Relaxed structures from a DFT study of these cases:
- (cyclopentadienyl)tris(dimethylamido)hafnium adsorbed on a full inhibitor layer of acetylacetone (enol) (bound by Hacac + NH2* → C5H7O2* + NH3; 3.4 per nm²) on amorphous Si3N4 with 4.3 NH2 and 4.3 NH per nm²
- the reaction [C5H7O2]* + HfCp(NMe2)3 → NMe2* + [C5H7O2]Hf(C5H5)(NMe2)2 (HfCp(NMe2)3 = (cyclopentadienyl)tris(dimethylamido)hafnium) at a full inhibitor layer of acetylacetone (enol) (bound by Hacac + NH2* → C5H7O2* + NH3; 3.4 per nm²) on amorphous Si3N4 with 4.3 NH2 and 4.3 NH per nm²
- the reaction N-H* + HfCp(NMe2)3 → N-Hf(C5H5)(NMe2)2* + HNMe2 (HfCp(NMe2)3 = (cyclopentadienyl)tris(dimethylamido)hafnium) at a full inhibitor layer of acetylacetone (enol) (bound by Hacac + NH2* → C5H7O2* + NH3; 3.4 per nm²) on amorphous Si3N4 with 4.3 NH2 and 4.3 NH per nm²
- (cyclopentadienyl)tris(dimethylamido)hafnium adsorbed on a full inhibitor layer of acetylacetone (enol) (bound by Hacac + NH2* → C5H7O2* + NH3; 3.4 per nm²), less one molecule per cell, on amorphous Si3N4 with 4.3 NH2 and 4.3 NH per nm²
- the reaction N-H* + HfCp(NMe2)3 → N-Hf(C5H5)(NMe2)2* + HNMe2 (HfCp(NMe2)3 = (cyclopentadienyl)tris(dimethylamido)hafnium) at a full inhibitor layer of acetylacetone (enol) (bound by Hacac + NH2* → C5H7O2* + NH3; 3.4 per nm²), less one molecule per cell, on amorphous Si3N4 with 4.3 NH2 and 4.3 NH per nm²
- the reaction [C5H7O2]* + HfCp(NMe2)3 → NMe2* + [C5H7O2]Hf(C5H5)(NMe2)2 (HfCp(NMe2)3 = (cyclopentadienyl)tris(dimethylamido)hafnium) at a full inhibitor layer of acetylacetone (enol) (bound by Hacac + NH2* → C5H7O2* + NH3; 3.4 per nm²), less one molecule per cell, on amorphous Si3N4 with 4.3 NH2 and 4.3 NH per nm²

They can include metastable forms and reference structures, such as a clean host or a free molecule. Learned potentials proposed many of the starting structures, and made any amorphous part.

A slab (C26H66HfN46O6Si31), relaxed in r2SCAN+rVV10 with the first 39 atoms held:
176
Lattice="10.7284 0 0 0.5929 10.8538 0 0 0 30" pbc="T T F"
H 2.188 4.547 6
H 5.754 2.33 6.18
H 10.494 4.261 6.169
H 3.997 7.335 6.398
H 6.981 8.052 6.418
H 3.483 2.948 6.589
H 6.258 10.457 6.727
H 5.228 4.859 6.786
Si 1.007 4.577 6.898
H 1.956 8.568 7.009
H 10.335 1.802 7.178
N 3.734 6.919 7.282
Si 5.192 1.868 7.478
N 3.711 2.662 7.536
N 8.811 6.255 7.483
H 2.967 10.382 7.474
N 5.474 0.144 7.553
H 8.732 0.884 7.606
H 11.187 8.916 7.608
N 0.959 6.191 7.706
Si 7.428 7.49 7.714
N 8.138 0.096 7.828
Si 4.791 5.75 7.882
Si 2.231 7.385 7.867
N 10.335 8.554 8.019
N 1.193 3.546 8.275
Si 10.277 6.88 8.401
N 3.258 10.443 8.433
Si 10.619 2.415 8.501
N 6.178 6.616 8.522
Si 6.697 0.455 8.707
N 6.376 2.136 8.839
Si 2.889 3.427 8.774
Si 9.291 9.658 8.783
Si 8.696 4.95 8.914
N 7.897 8.588 8.904
N 9.094 3.269 8.985
N 3.942 4.813 9.137
N 2.371 7.853 9.543
N 0.551 1.139 9.548
Si 2.269 0.797 9.614
Si 3.492 9.26 9.63
Si 7.498 3.024 9.844
N 9.78 5.978 9.79
N 7.275 4.739 9.895
N 3.069 2.271 10.01
N 4.987 8.624 10.006
Si 6.644 8.922 10.038
Si 6.425 6.196 10.216
N 7.106 10.534 10.336
N 9.652 10.547 10.296
Si 3.935 5.088 10.832
N 3.437 10.561 10.802
Si 10.537 0.267 10.877
Si 1.973 7.075 11.106
N 7.039 7.587 11.1
N 2.316 5.345 11.323
N 5.016 6.285 11.25
Si 10.02 5.764 11.446
N 7.789 2.449 11.458
Si 8.437 10.363 11.496
Si 3.66 2.451 11.632
N 4.646 3.788 11.61
Si 4.722 7.949 11.627
N 0.985 9.683 11.586
N 0.389 7.055 11.739
N 10.498 4.118 11.784
N 3.05 7.999 12.14
N 4.738 1.267 12.239
N 10.498 1.361 12.244
Si 9.426 2.766 12.287
Si 1.408 4.241 12.335
N 8.99 8.879 12.3
Si 4.383 10.708 12.258
Si 10.656 8.581 12.401
H 5.126 3.979 12.489
N 8.716 6.036 12.542
Si 7.966 7.543 12.506
Si 6.46 1.752 12.561
N 2.213 2.724 12.604
N 5.267 9.282 12.598
Si 2.147 9.368 12.835
N 7.386 0.366 12.898
Si 1.267 1.383 13.196
N 2.939 10.844 13.3
H 8.956 5.67 13.462
H 5.809 9.285 13.454
H 7.787 10.641 13.71
N 6.207 2.851 13.846
N 9.068 3.09 13.936
O 1.128 4.91 13.857
H 6.172 5.419 13.853
H 3.551 6.182 13.861
N 0.87 8.804 13.851
O 7.204 7.851 13.955
H 7.075 3.229 14.217
H 9.641 3.805 14.376
H 3.69 4.515 14.431
H 9.063 2.264 14.52
H 5.605 2.514 14.586
H 0.951 8.137 14.608
C 3.297 5.504 14.684
H 9.578 0.027 14.774
O 0.75 1.628 14.755
C 1.823 5.454 14.841
C 6.515 5.74 14.839
C 6.539 7.213 14.914
H 7.529 5.359 14.971
H 3.417 1.834 15.29
O 6.359 10.167 15.266
O 9.662 5.58 15.371
H 5.887 5.301 15.608
H 3.771 5.866 15.592
C 9.926 10.813 15.834
C 1.442 1.285 15.867
C 5.925 7.915 15.905
H 2.473 3.126 16.046
C 1.198 5.949 15.952
C 5.855 9.353 16.046
H 9.107 10.109 15.973
C 2.696 2.056 16.086
H 9.027 0.953 16.177
C 10.501 5.968 16.197
H 8.23 3.749 16.542
C 11.117 10.364 16.635
C 0.998 0.337 16.715
H 1.836 6.364 16.722
H 5.42 7.326 16.662
H 6.893 1.418 16.831
H 3.149 1.827 17.047
H 3.995 9.597 17.051
C 7.429 3.545 17.239
C 5.05 9.835 17.226
H 4.565 0.057 17.33
O 11.068 9.329 17.293
C 6.725 2.328 17.389
H 9.168 7.117 17.384
C 10.026 6.461 17.536
H 1.623 0.117 17.572
H 10.286 2.649 17.617
H 0.62 4.02 17.977
H 9.693 5.594 18.12
H 10.79 7.002 18.087
H 5.347 9.328 18.147
C 6.883 4.481 18.156
H 7.212 5.503 18.278
C 5.756 2.507 18.407
C 10.834 3.152 18.42
H 8.827 9.797 18.513
H 7.334 10.754 18.611
H 5.082 1.755 18.791
H 0.888 2.454 18.757
C 5.847 3.839 18.873
C 8.222 10.447 19.161
N 9.955 3.525 19.505
N 8.389 0.744 19.607
Hf 8.055 2.754 19.559
H 10.81 10.524 19.629
H 5.25 4.275 19.66
H 7.893 9.836 20.016
H 0.405 5.16 20.149
C 9.6 0.295 20.288
C 10.679 4.234 20.535
H 10.198 1.146 20.622
H 0.774 3.623 20.94
H 7.266 5.25 21.048
H 9.945 10.544 21.174
H 10.018 4.496 21.362
N 7.564 3.21 21.479
C 7.172 4.544 21.878
H 6.13 4.58 22.235
H 7.77 1.284 22.281
C 7.476 2.287 22.591
H 7.806 4.919 22.695
H 6.452 2.232 22.991
H 8.131 2.596 23.419

A slab (C15H43N43O6Si31), relaxed in r2SCAN+rVV10 with the first 39 atoms held:
138
Lattice="10.7284 0 0 0.5929 10.8538 0 0 0 27.5" pbc="T T F"
H 2.188 4.547 6
H 5.754 2.33 6.18
H 10.494 4.261 6.169
H 3.997 7.335 6.398
H 6.981 8.052 6.417
H 3.483 2.948 6.589
H 6.258 10.457 6.727
H 5.228 4.859 6.786
Si 1.007 4.577 6.898
H 1.956 8.568 7.009
H 10.335 1.802 7.178
N 3.734 6.919 7.282
Si 5.192 1.868 7.478
N 3.711 2.662 7.536
N 8.811 6.255 7.483
H 2.967 10.382 7.474
N 5.474 0.144 7.553
H 8.732 0.884 7.605
H 11.187 8.916 7.608
N 0.959 6.191 7.706
Si 7.428 7.49 7.714
N 8.138 0.096 7.828
Si 4.791 5.75 7.882
Si 2.231 7.385 7.867
N 10.335 8.554 8.019
N 1.193 3.546 8.275
Si 10.277 6.88 8.401
N 3.258 10.443 8.433
Si 10.619 2.415 8.501
N 6.178 6.616 8.522
Si 6.697 0.455 8.707
N 6.376 2.136 8.839
Si 2.889 3.427 8.774
Si 9.291 9.658 8.783
Si 8.696 4.95 8.914
N 7.897 8.588 8.904
N 9.094 3.269 8.985
N 3.942 4.813 9.137
N 2.371 7.853 9.543
Si 2.267 0.796 9.614
N 0.548 1.138 9.55
Si 3.491 9.26 9.631
Si 7.499 3.026 9.843
N 9.781 5.975 9.792
N 7.274 4.739 9.893
N 3.068 2.271 10.009
N 4.986 8.624 10.006
Si 6.643 8.921 10.038
Si 6.425 6.196 10.216
N 7.106 10.533 10.336
N 9.651 10.54 10.301
Si 3.934 5.09 10.829
N 3.433 10.561 10.802
Si 10.535 0.266 10.882
Si 1.969 7.077 11.105
N 7.042 7.586 11.098
N 2.314 5.346 11.313
N 5.016 6.286 11.251
N 7.791 2.456 11.459
Si 10.018 5.766 11.45
Si 8.434 10.358 11.5
Si 3.66 2.45 11.63
N 4.644 3.789 11.608
Si 4.718 7.949 11.627
N 0.979 9.683 11.597
N 11.113 7.057 11.742
N 10.501 4.123 11.798
N 3.046 7.997 12.141
N 4.739 1.268 12.238
N 10.496 1.363 12.247
Si 9.426 2.769 12.293
Si 1.417 4.241 12.332
N 8.98 8.875 12.319
Si 4.382 10.707 12.256
Si 10.651 8.579 12.413
H 5.123 3.986 12.485
N 8.708 6.03 12.543
Si 7.954 7.535 12.513
Si 6.461 1.756 12.551
N 2.214 2.72 12.602
N 5.267 9.283 12.593
Si 2.145 9.364 12.841
N 7.392 0.375 12.895
Si 1.267 1.381 13.199
N 2.94 10.841 13.303
H 8.942 5.654 13.46
H 5.78 9.285 13.47
H 7.778 10.649 13.702
N 6.21 2.859 13.839
H 3.624 6.102 13.777
N 9.067 3.108 13.941
O 1.183 4.919 13.854
O 7.157 7.813 13.947
N 0.87 8.8 13.86
H 6.282 5.333 14.122
H 7.085 3.232 14.205
H 9.664 3.802 14.38
H 3.772 4.464 14.417
H 9.031 2.29 14.535
H 5.618 2.498 14.576
C 3.387 5.465 14.635
H 0.952 8.131 14.615
H 9.558 0.116 14.77
O 0.745 1.623 14.757
C 1.915 5.432 14.827
C 6.613 7.232 15.01
C 6.647 5.755 15.06
H 7.681 5.422 15.192
O 6.35 10.196 15.167
H 3.404 1.7 15.297
O 9.775 5.668 15.377
H 3.883 5.868 15.514
H 9.121 9.975 15.826
C 9.873 10.762 15.802
C 1.41 1.258 15.879
H 6.051 5.369 15.884
C 1.325 5.903 15.964
C 6.075 7.989 16.009
C 2.703 1.968 16.096
H 2.54 3.047 16.052
C 6.02 9.432 16.08
H 8.858 0.824 16.229
C 10.631 5.93 16.228
C 11.062 10.332 16.617
C 0.932 0.326 16.727
H 1.982 6.275 16.739
H 5.685 7.443 16.858
H 3.144 1.706 17.055
O 11.027 9.286 17.257
H 4.389 10.014 17.307
C 5.482 10.006 17.368
H 5.238 0.176 17.484
H 1.552 0.087 17.583
C 10.209 6.267 17.634
H 9.195 6.664 17.625
H 10.88 6.984 18.101
H 10.217 5.342 18.22
H 5.761 9.408 18.235

A slab (C26H66HfN46O6Si31), relaxed in r2SCAN+rVV10 with the first 39 atoms held:
176
Lattice="10.7284 0 0 0.5929 10.8538 0 0 0 30" pbc="T T F"
H 2.188 4.547 6
H 5.754 2.33 6.18
H 10.494 4.261 6.169
H 3.997 7.335 6.398
H 6.981 8.052 6.418
H 3.483 2.948 6.589
H 6.258 10.457 6.727
H 5.228 4.859 6.786
Si 1.007 4.577 6.898
H 1.956 8.568 7.009
H 10.335 1.802 7.178
N 3.734 6.919 7.282
Si 5.192 1.868 7.478
N 3.711 2.662 7.536
N 8.811 6.255 7.483
H 2.967 10.382 7.474
N 5.474 0.144 7.553
H 8.732 0.884 7.606
H 11.187 8.916 7.608
N 0.959 6.191 7.706
Si 7.428 7.49 7.714
N 8.138 0.096 7.828
Si 4.791 5.75 7.882
Si 2.231 7.385 7.867
N 10.335 8.554 8.019
N 1.193 3.546 8.275
Si 10.277 6.88 8.401
N 3.258 10.443 8.433
Si 10.619 2.415 8.501
N 6.178 6.616 8.522
Si 6.697 0.455 8.707
N 6.376 2.136 8.839
Si 2.889 3.427 8.774
Si 9.291 9.658 8.783
Si 8.696 4.95 8.914
N 7.897 8.588 8.904
N 9.094 3.269 8.985
N 3.942 4.813 9.137
N 2.371 7.853 9.543
Si 2.258 0.797 9.611
N 0.536 1.132 9.556
Si 3.486 9.263 9.632
Si 7.5 3.026 9.842
N 9.793 5.965 9.789
N 7.275 4.739 9.895
N 3.065 2.267 10.003
N 4.987 8.641 10.008
Si 6.646 8.919 10.039
Si 6.427 6.199 10.214
N 7.108 10.532 10.348
N 9.652 10.506 10.323
Si 3.932 5.096 10.825
N 3.424 10.568 10.799
Si 10.533 0.257 10.901
Si 1.963 7.076 11.106
N 7.051 7.586 11.09
N 5.013 6.294 11.236
N 2.312 5.346 11.318
N 7.798 2.453 11.458
Si 10.022 5.759 11.454
Si 8.428 10.338 11.52
Si 3.666 2.45 11.619
N 4.65 3.789 11.586
Si 4.706 7.956 11.618
N 0.971 9.686 11.646
N 11.103 7.06 11.737
N 10.515 4.12 11.803
N 3.041 7.994 12.135
N 4.746 1.269 12.236
Si 4.39 10.699 12.242
N 10.504 1.364 12.26
Si 9.441 2.771 12.293
Si 1.427 4.236 12.346
Si 10.648 8.566 12.442
N 8.96 8.862 12.394
Si 6.462 1.774 12.548
H 5.145 3.997 12.451
N 8.722 6.036 12.541
Si 7.913 7.516 12.536
N 2.226 2.71 12.595
N 5.292 9.279 12.595
N 7.398 0.393 12.907
Si 2.157 9.345 12.875
Si 1.287 1.372 13.204
H 8.549 5.32 13.237
N 2.958 10.83 13.304
H 5.225 9.035 13.591
H 3.647 6.158 13.665
H 7.832 10.67 13.722
N 6.207 2.901 13.815
N 9.05 3.194 13.911
O 1.22 4.868 13.896
O 6.952 7.566 13.916
N 0.886 8.753 13.887
H 3.835 4.456 14.117
H 7.019 3.384 14.183
H 9.752 3.717 14.437
H 8.765 2.412 14.488
H 5.518 2.683 14.52
C 3.492 5.434 14.468
H 1.02 8.051 14.605
H 10.219 10.738 14.727
O 0.784 1.613 14.768
C 2.052 5.339 14.82
H 9.383 8.181 14.938
O 4.331 8.348 15.014
C 7.302 7.788 15.193
H 3.47 1.57 15.256
H 4.088 5.741 15.323
H 8.991 6.509 15.342
C 8.726 7.55 15.542
C 9.347 0.025 15.771
H 9.166 1.089 15.921
C 1.469 1.232 15.873
H 2.67 2.976 15.968
H 9.038 10.312 15.997
C 2.793 1.892 16.055
O 10.16 4.73 16.121
C 1.602 5.698 16.055
C 4.973 8.353 16.067
C 6.408 8.159 16.153
H 6.35 1.008 16.503
C 0.313 5.412 16.648
H 8.929 7.778 16.586
C 0.979 0.32 16.738
H 2.329 6.178 16.696
C 11.053 10.418 16.672
H 8.026 2.866 16.76
H 6.027 4.818 16.761
H 3.24 1.655 17.021
H 6.828 8.247 17.147
H 3.194 8.673 17.215
C 4.263 8.555 17.38
O 10.907 9.433 17.392
H 1.613 0.054 17.575
C 6.36 0.898 17.601
H 3.48 4.506 17.554
C 5.619 5.089 17.724
H 7.078 0.096 17.832
C 7.999 2.638 17.838
H 5.368 0.568 17.914
H 4.659 9.444 17.883
H 8.809 1.925 18.049
C 10.841 5.987 18.03
H 10.857 7.081 17.983
H 4.454 7.711 18.049
C 4.279 4.93 18.143
N 6.71 2.131 18.264
H 8.254 3.566 18.359
H 9.896 5.642 18.445
H 0.933 5.691 18.69
C 6.349 5.63 18.807
H 7.404 5.864 18.808
H 2.29 3.414 19.139
H 1.974 1.681 19.208
Hf 5.637 3.307 19.52
C 4.176 5.396 19.48
C 2.491 2.509 19.712
N 3.91 2.256 19.822
H 3.692 0.151 19.922
C 5.454 5.83 19.888
H 3.282 5.397 20.087
C 4.14 0.982 20.49
H 5.21 0.776 20.591
H 8.322 2.035 20.574
H 2.02 2.619 20.701
H 5.715 6.226 20.858
N 6.661 3.102 21.281
H 3.702 0.962 21.498
C 7.954 2.492 21.494
H 8.705 3.224 21.836
H 7.904 1.705 22.262
H 5.136 4.08 22.352
C 6.139 3.669 22.505
H 6.777 4.478 22.897
H 6.059 2.908 23.297

A slab (C24H59HfN45O6Si31), relaxed in r2SCAN+rVV10 with the first 39 atoms held:
166
Lattice="10.7284 0 0 0.5929 10.8538 0 0 0 30" pbc="T T F"
H 2.188 4.547 6
H 5.754 2.33 6.18
H 10.494 4.261 6.169
H 3.997 7.335 6.398
H 6.981 8.052 6.417
H 3.483 2.948 6.589
H 6.258 10.457 6.727
H 5.228 4.859 6.786
Si 1.007 4.577 6.898
H 1.956 8.568 7.009
H 10.335 1.802 7.178
N 3.734 6.919 7.282
Si 5.192 1.868 7.478
N 3.711 2.662 7.536
N 8.811 6.255 7.483
H 2.967 10.382 7.474
N 5.474 0.144 7.553
H 8.732 0.884 7.606
H 11.187 8.916 7.608
N 0.959 6.191 7.706
Si 7.428 7.49 7.714
N 8.138 0.096 7.828
Si 4.791 5.75 7.882
Si 2.231 7.385 7.867
N 10.335 8.554 8.019
N 1.193 3.546 8.275
Si 10.277 6.88 8.401
N 3.258 10.443 8.433
Si 10.619 2.415 8.501
N 6.178 6.616 8.522
Si 6.697 0.455 8.707
N 6.376 2.136 8.839
Si 2.889 3.427 8.774
Si 9.291 9.658 8.783
Si 8.696 4.95 8.914
N 7.897 8.588 8.904
N 9.094 3.269 8.985
N 3.942 4.813 9.137
N 2.371 7.853 9.543
N 0.547 1.136 9.549
Si 2.271 0.802 9.615
Si 3.486 9.266 9.636
N 9.789 5.969 9.781
Si 7.49 3.026 9.868
N 7.274 4.741 9.895
N 3.081 2.275 10.014
N 4.988 8.642 10.003
Si 6.644 8.925 10.033
Si 6.426 6.2 10.213
N 7.1 10.535 10.344
N 9.641 10.524 10.312
Si 3.939 5.087 10.824
N 3.442 10.575 10.804
Si 10.523 0.27 10.881
Si 1.97 7.07 11.089
N 7.033 7.595 11.095
N 5.012 6.291 11.236
N 2.314 5.338 11.301
Si 10.027 5.757 11.437
N 7.772 2.488 11.512
Si 8.418 10.346 11.513
Si 3.677 2.447 11.643
N 4.661 3.793 11.626
Si 4.718 7.959 11.611
N 0.972 9.696 11.612
N 11.111 7.054 11.713
N 10.515 4.118 11.773
N 3.046 8.001 12.106
N 10.484 1.375 12.233
N 4.754 1.276 12.277
Si 9.428 2.787 12.293
Si 1.418 4.23 12.321
Si 4.397 10.709 12.261
Si 10.661 8.564 12.405
N 8.976 8.86 12.361
H 5.07 4.046 12.52
N 8.721 6.032 12.513
Si 7.93 7.52 12.515
N 2.219 2.713 12.595
N 5.277 9.275 12.615
Si 6.465 1.788 12.695
Si 2.16 9.354 12.835
N 7.382 0.362 12.909
Si 1.263 1.375 13.179
H 8.575 5.316 13.219
H 3.489 6.12 13.31
N 2.94 10.84 13.302
H 5.255 9.032 13.612
N 0.912 8.725 13.838
H 7.965 10.672 13.76
N 9.105 3.285 13.91
O 1.185 4.877 13.875
O 7 7.584 13.919
H 7.002 3.493 14.018
N 6.317 2.737 14.125
H 3.851 4.618 14.181
C 3.422 5.623 14.27
H 9.873 3.762 14.379
H 10.326 10.725 14.441
H 8.766 2.566 14.539
H 1.049 8.026 14.557
O 0.659 1.642 14.688
C 2.016 5.498 14.7
H 9.525 7.999 14.796
H 5.067 0.848 14.968
H 3.987 6.208 14.978
H 5.936 5.498 15.191
H 9.046 6.362 15.198
C 7.441 7.736 15.179
O 4.502 8.311 15.159
C 8.862 7.412 15.431
C 10.011 10.637 15.474
H 2.906 2.67 15.589
H 9.21 9.906 15.559
H 3.685 0.108 15.739
H 9.034 0.757 15.782
C 4.729 0.396 15.914
C 1.225 1.409 15.887
C 1.617 5.952 15.926
O 10.281 4.837 16.145
H 5.916 10.342 16.066
C 5.923 5.095 16.19
C 6.61 8.047 16.21
C 5.171 8.191 16.188
C 2.113 2.505 16.324
Hf 6.19 2.665 16.308
H 1.502 3.409 16.345
C 11.143 10.23 16.373
H 2.347 6.533 16.476
H 9.145 7.607 16.462
C 0.903 0.326 16.62
H 3.764 4.649 16.559
C 0.411 5.588 16.621
H 8.09 5.075 16.735
C 4.787 4.64 16.895
N 4.875 1.335 17.01
C 7.062 4.867 17
O 11.107 9.18 17.014
N 7.798 1.773 17.247
H 7.077 8.048 17.187
H 2.554 2.335 17.3
H 9.203 3.36 17.308
H 3.475 8.572 17.441
H 7.488 10.714 17.439
C 4.477 8.151 17.526
H 1.427 0.173 17.554
H 9.866 1.77 17.649
C 8.987 2.409 17.787
H 4.403 7.104 17.84
C 7.632 0.496 17.929
C 11.009 6.099 18.032
H 9.168 10.792 17.957
H 0.406 7.183 18.055
H 3.341 0.47 18.168
C 5.222 4.154 18.152
C 6.618 4.299 18.219
C 4.372 0.831 18.257
H 5.049 8.67 18.295
H 10.043 5.813 18.446
H 1.075 5.665 18.649
H 5.565 10.838 18.617
H 8.892 2.572 18.875
H 4.585 3.739 18.918
H 7.321 0.642 18.976
H 4.407 1.602 19.027
H 7.248 3.993 19.039
